Relaxed point defects in Al2SnO5 (Cmcm)

Each is one defect in a periodic cell, named by the atoms that it adds and removes. Nearby atoms may have rearranged, and its site needn't be the most stable one. Unless it was free, the lattice is the bulk crystal's, which may come from another functional.

One interstitial O atom (Al20O51Sn10), loosely relaxed in r2SCAN:
81
Lattice="0 -9.5708 0 0 0 10.0575 -9.0923 -4.7854 0" pbc="T T T"
Al -7.245 -8.267 0.516
Al -3.622 -8.262 0.523
Al -5.428 -3.478 0.521
Al -1.804 -3.482 0.523
Al -9.061 -13.019 0.572
O -7.211 -12.468 0.622
O -1.829 -7.692 0.614
O -5.442 -7.751 0.658
O -9.066 -7.681 0.668
O -3.615 -2.969 0.658
O -7.26 -9.965 1.106
O -3.597 -9.989 1.094
O -5.458 -5.201 1.098
O -1.786 -5.185 1.099
O -8.256 -5.165 1.244
O -0.735 -0.396 1.191
O -9.068 -12.238 2.412
O -5.429 -12.236 2.529
Sn -7.246 -11.357 2.504
Sn -3.605 -11.365 2.511
O -3.618 -7.452 2.507
Sn -5.443 -6.581 2.513
Sn -1.799 -6.575 2.496
O -1.801 -2.714 2.534
O -7.244 -7.506 2.558
Sn -9.067 -6.63 2.581
O -7.268 -10.012 3.931
O -3.612 -10 3.924
O -5.427 -5.217 3.925
O -1.782 -5.225 3.921
O -9.086 -5.231 3.96
O -7.278 -12.567 4.349
O -1.775 -7.776 4.345
O -9.074 -7.795 4.386
O -5.418 -7.77 4.379
O -3.621 -2.985 4.373
Al -9.072 -13.091 4.542
Al -7.237 -8.29 4.493
Al -3.603 -8.282 4.492
Al -5.443 -3.493 4.485
Al -1.81 -3.507 4.493
Al -1.784 -6.106 5.549
Al -7.265 -10.894 5.563
Al -3.62 -10.892 5.559
Al -9.074 -6.116 5.596
Al -5.427 -6.108 5.561
O -9.075 -11.418 5.7
O -5.451 -11.402 5.665
O -7.254 -6.621 5.669
O -3.59 -6.616 5.673
O -1.798 -1.838 5.676
O -7.248 -9.176 6.127
O -3.598 -9.169 6.126
O -5.444 -4.383 6.122
O -1.803 -4.393 6.126
O -9.076 -13.965 6.176
O -7.256 -11.711 7.533
Sn -7.249 -7.797 7.527
Sn -3.617 -7.788 7.529
O -9.072 -6.925 7.515
O -5.431 -6.918 7.487
Sn -5.434 -3.003 7.526
Sn -1.801 -3.015 7.527
O -3.618 -2.134 7.494
Sn -9.069 -12.592 7.589
O -1.793 -6.93 7.565
O -7.263 -9.162 8.949
O -3.617 -9.149 8.95
O -5.436 -4.363 8.949
O -9.047 -13.954 9.032
O -1.782 -4.376 8.951
O -7.242 -6.628 9.343
O -1.81 -1.84 9.344
O -9.063 -11.387 9.398
O -5.408 -11.37 9.365
O -3.645 -6.585 9.373
Al -7.236 -10.871 9.531
Al -3.612 -10.865 9.511
Al -9.076 -6.103 9.543
Al -5.443 -6.078 9.517
Al -1.807 -6.092 9.522

One interstitial O atom (Al20O51Sn10, charge +2, atomic moments summing to 1.8 μB), loosely relaxed in r2SCAN:
81
Lattice="0 -9.5708 0 0 0 10.0575 -9.0923 -4.7854 0" pbc="T T T"
Al -3.715 -8.271 0.496
Al -0.243 -8.247 0.531
Al -5.258 -3.465 0.532
Al -1.786 -3.484 0.502
Al -7.296 -8.215 0.595
O -1.946 -7.71 0.609
O -3.557 -2.926 0.613
O -5.483 -7.727 0.701
O -0.016 -2.939 0.696
O -7.294 -13.242 0.781
O -7.296 -10.018 1.065
O -3.652 -9.974 1.072
O -5.197 -5.199 1.125
O -1.852 -5.189 1.074
O -0.306 -0.412 1.125
O -7.298 -4.621 1.667
O -5.537 -12.152 2.275
O -9.055 -12.145 2.258
Sn -3.676 -11.317 2.503
O -7.298 -7.387 2.498
Sn -1.824 -6.534 2.503
Sn -7.296 -11.211 2.613
O -3.629 -7.436 2.597
Sn -5.441 -6.567 2.565
O -1.869 -2.653 2.588
Sn -0.059 -1.779 2.566
O -3.707 -9.943 3.904
O -5.488 -5.162 3.948
O -1.786 -5.157 3.905
O -7.3 -9.891 4.012
O -0.014 -0.376 3.951
O -7.301 -12.479 4.33
O -1.752 -7.717 4.325
O -3.741 -2.933 4.326
O -5.471 -7.705 4.413
O -0.031 -2.918 4.413
Al -3.619 -8.222 4.472
Al -1.878 -3.439 4.474
Al -9.09 -13.053 4.588
Al -7.297 -8.18 4.583
Al -5.502 -3.479 4.576
Al -3.691 -10.811 5.522
Al -1.807 -6.026 5.522
Al -7.296 -10.788 5.65
Al -5.455 -6.072 5.584
Al -0.047 -1.286 5.587
O -5.486 -11.362 5.728
O -3.595 -6.579 5.691
O -0.014 -6.576 5.737
O -7.298 -6.55 5.697
O -1.903 -1.793 5.696
O -3.606 -9.113 6.109
O -1.892 -4.329 6.11
O -9.087 -13.927 6.183
O -7.297 -9.088 6.201
O -5.505 -4.354 6.174
Sn -3.646 -7.759 7.533
O -5.463 -6.848 7.531
Sn -1.855 -2.972 7.535
O -0.035 -2.066 7.54
Sn -9.087 -12.553 7.583
O -7.295 -11.589 7.553
Sn -7.294 -7.664 7.554
Sn -5.506 -2.984 7.578
O -1.8 -6.899 7.689
O -3.704 -2.114 7.682
O -3.76 -9.152 8.929
O -1.745 -4.364 8.932
O -0.028 -9.146 8.997
O -7.294 -9.017 8.977
O -5.468 -4.361 8.995
Al -7.294 -10.701 9.394
O -3.691 -6.581 9.362
O -1.815 -1.795 9.363
O -8.975 -11.467 9.514
O -5.615 -11.468 9.519
Al -3.623 -10.862 9.502
O -7.295 -6.512 9.454
Al -5.454 -6.087 9.513
Al -1.884 -6.075 9.502
Al -0.049 -1.304 9.511

One interstitial O atom (Al20O51Sn10, charge +4), loosely relaxed in r2SCAN:
81
Lattice="0 -9.5708 0 0 0 10.0575 -9.0923 -4.7854 0" pbc="T T T"
Al -3.714 -8.256 0.529
Al -0.205 -8.079 0.482
Al -1.801 -3.455 0.545
Al -7.282 -8.234 0.61
O -1.931 -7.723 0.618
Al -5.298 -3.47 0.558
O -3.578 -2.922 0.619
O -7.331 -13.191 0.726
O -5.499 -7.702 0.684
O -0.001 -2.836 0.713
O -7.308 -10.022 1.056
O -3.648 -9.966 1.092
O -5.228 -5.193 1.128
O -1.828 -5.179 1.079
O -8.954 -5.055 1.256
O -7.554 -4.779 1.45
O -9.061 -12.119 2.236
O -5.545 -12.176 2.296
Sn -3.696 -11.327 2.509
O -7.272 -7.435 2.541
Sn -1.834 -6.533 2.506
Sn -7.295 -11.222 2.604
O -3.635 -7.448 2.568
Sn -5.435 -6.558 2.561
O -1.879 -2.656 2.554
Sn -0.041 -1.911 2.657
O -3.698 -9.964 3.924
O -1.792 -5.168 3.921
O -0.037 -0.419 3.948
O -7.281 -9.913 4.012
O -5.493 -5.17 3.959
O -7.315 -12.5 4.335
O -1.751 -7.731 4.311
O -3.744 -2.967 4.313
O -5.447 -7.709 4.419
O -0.043 -2.979 4.443
Al -3.612 -8.233 4.46
Al -1.916 -3.463 4.503
Al -0.003 -8.286 4.586
Al -7.261 -8.213 4.581
Al -5.52 -3.479 4.578
Al -1.801 -6.046 5.548
Al -7.296 -10.806 5.646
Al -3.695 -10.809 5.556
Al -5.443 -6.078 5.607
Al -0.054 -1.303 5.609
O -5.48 -11.375 5.726
O -7.309 -6.566 5.685
O -3.588 -6.57 5.68
O -0.014 -6.583 5.738
O -1.911 -1.816 5.7
O -3.588 -9.107 6.113
O -1.932 -4.345 6.131
O -0.007 -9.159 6.189
O -7.272 -9.1 6.199
O -5.52 -4.357 6.181
Sn -3.636 -7.759 7.544
Sn -7.264 -7.674 7.536
O -5.44 -6.848 7.491
Sn -1.889 -2.976 7.54
O -0.044 -2.077 7.535
O -7.297 -11.602 7.55
Sn -0.01 -7.763 7.571
Sn -5.498 -2.979 7.582
O -1.808 -6.882 7.667
O -3.7 -2.089 7.694
O -3.786 -9.139 8.951
O -0.095 -9.141 9.035
O -7.32 -8.987 8.985
O -5.46 -4.363 8.996
O -1.738 -4.313 8.963
Al -0.015 -1.344 9.348
Al -7.287 -10.677 9.371
O -3.68 -6.568 9.371
O -7.287 -6.47 9.373
O -1.803 -1.734 9.408
O -5.626 -11.466 9.521
O -8.993 -11.409 9.462
Al -3.644 -10.852 9.515
Al -5.443 -6.083 9.532
Al -1.89 -6.034 9.487

One interstitial O atom (Al20O51Sn10, charge +1, atomic moments summing to 0.9 μB), loosely relaxed in r2SCAN:
81
Lattice="0 -9.5708 0 0 0 10.0575 -9.0923 -4.7854 0" pbc="T T T"
Al -0.002 -8.065 0.449
Al -7.244 -8.278 0.506
Al -3.636 -8.249 0.519
Al -5.448 -3.454 0.499
Al -1.826 -3.444 0.532
O -7.261 -12.48 0.557
O -5.467 -7.73 0.624
O -1.821 -7.73 0.622
O -3.635 -2.946 0.628
O -9.045 -7.634 0.669
O -7.275 -9.979 1.069
O -3.623 -9.97 1.09
O -5.438 -5.193 1.08
O -1.794 -5.172 1.082
O -8.93 -5.011 1.188
O -7.725 -5.015 1.953
O -9.09 -12.184 2.416
O -5.463 -12.245 2.462
Sn -7.262 -11.351 2.483
Sn -3.648 -11.35 2.495
O -3.638 -7.446 2.462
Sn -5.459 -6.591 2.494
Sn -1.829 -6.551 2.49
O -1.823 -2.667 2.456
O -7.229 -7.601 2.574
Sn -9.055 -6.744 2.596
O -7.257 -10.027 3.924
O -3.644 -9.993 3.914
O -5.471 -5.221 3.901
O -1.824 -5.205 3.917
O -0.105 -0.471 3.899
O -7.294 -12.577 4.332
O -1.805 -7.764 4.321
O -3.645 -2.978 4.333
O -5.423 -7.76 4.385
O -0.007 -3.033 4.388
Al -7.225 -8.317 4.482
Al -3.618 -8.279 4.491
Al -0.008 -8.297 4.483
Al -5.467 -3.503 4.471
Al -1.853 -3.509 4.514
Al -7.276 -10.904 5.547
Al -3.643 -10.875 5.544
Al -5.441 -6.101 5.541
Al -1.812 -6.101 5.543
Al -0.012 -1.329 5.565
O -5.458 -11.407 5.666
O -7.283 -6.617 5.658
O -3.614 -6.611 5.668
O -0.002 -6.629 5.671
O -1.822 -1.845 5.669
O -9.085 -13.967 6.12
O -7.256 -9.182 6.116
O -3.6 -9.164 6.121
O -5.447 -4.38 6.107
O -1.833 -4.393 6.133
O -7.279 -11.709 7.525
Sn -7.251 -7.788 7.496
Sn -3.628 -7.782 7.521
Sn -0.004 -7.795 7.519
O -5.445 -6.901 7.507
O -1.811 -6.905 7.538
Sn -5.445 -2.996 7.513
Sn -1.831 -3.005 7.517
O -3.625 -2.109 7.524
O 0 -2.125 7.534
O -7.291 -9.128 8.932
O -3.636 -9.132 8.946
O -5.442 -4.352 8.934
O -0.041 -9.148 8.99
O -1.786 -4.327 8.957
O -7.264 -6.558 9.343
O -5.434 -11.354 9.35
O -3.639 -6.572 9.373
O -0.006 -6.556 9.353
Al -9.066 -6.125 9.355
O -1.79 -1.778 9.41
Al -7.245 -10.854 9.479
Al -3.63 -10.847 9.508
Al -5.444 -6.07 9.483
Al -1.837 -6.05 9.494

One interstitial O atom (Al20O51Sn10, charge +3, atomic moments summing to 0.9 μB), loosely relaxed in r2SCAN:
81
Lattice="0 -9.5708 0 0 0 10.0575 -9.0923 -4.7854 0" pbc="T T T"
Al -3.72 -8.256 0.511
Al -0.219 -8.065 0.464
Al -1.799 -3.444 0.537
Al -7.28 -8.228 0.609
O -1.938 -7.718 0.615
Al -5.282 -3.475 0.558
O -3.579 -2.913 0.613
O -7.337 -13.226 0.716
O -5.5 -7.71 0.687
O -9.084 -7.631 0.72
O -7.309 -10.014 1.061
O -3.646 -9.961 1.086
O -5.246 -5.194 1.134
O -1.839 -5.173 1.074
O -8.953 -5.047 1.255
O -7.573 -4.758 1.464
O -9.048 -12.103 2.201
O -5.556 -12.165 2.275
Sn -3.702 -11.318 2.501
O -7.268 -7.437 2.538
Sn -1.831 -6.526 2.502
O -1.874 -2.651 2.536
Sn -7.294 -11.21 2.613
O -3.638 -7.437 2.57
Sn -5.439 -6.545 2.575
Sn -0.033 -1.927 2.661
O -3.708 -9.945 3.9
O -1.792 -5.161 3.912
O -0.033 -0.422 3.941
O -7.29 -9.909 4.023
O -5.504 -5.162 3.967
O -7.317 -12.493 4.332
O -1.734 -7.735 4.286
O -3.743 -2.94 4.307
O -5.453 -7.707 4.426
Al -3.609 -8.224 4.472
Al -1.921 -3.469 4.516
O -0.045 -2.976 4.453
Al -0.002 -8.296 4.595
Al -7.255 -8.207 4.6
Al -5.509 -3.485 4.59
Al -3.695 -10.805 5.508
Al -1.809 -6.039 5.525
Al -5.436 -6.079 5.6
Al -0.053 -1.311 5.604
O -5.477 -11.375 5.735
Al -7.299 -10.81 5.655
O -7.307 -6.569 5.697
O -3.575 -6.596 5.673
O -0.023 -6.595 5.742
O -1.913 -1.817 5.7
O -3.575 -9.124 6.108
O -1.921 -4.353 6.135
O -0.006 -9.168 6.189
O -7.277 -9.111 6.212
O -5.492 -4.356 6.19
O -7.298 -11.603 7.545
Sn -3.632 -7.773 7.533
Sn -7.266 -7.671 7.539
O -5.436 -6.854 7.495
Sn -1.886 -2.98 7.536
O -0.049 -2.085 7.545
Sn -0.01 -7.765 7.566
Sn -5.496 -2.98 7.589
O -1.806 -6.888 7.696
O -3.697 -2.105 7.739
O -3.775 -9.143 8.944
O -0.097 -9.138 9.032
O -7.317 -8.993 8.986
O -5.47 -4.36 9
O -1.741 -4.317 8.96
Al -0.012 -1.342 9.337
Al -7.288 -10.68 9.378
O -3.693 -6.574 9.371
O -7.287 -6.476 9.377
O -1.785 -1.747 9.431
O -5.642 -11.473 9.529
O -8.988 -11.402 9.459
Al -3.623 -10.85 9.518
Al -5.445 -6.081 9.54
Al -1.917 -6.031 9.485
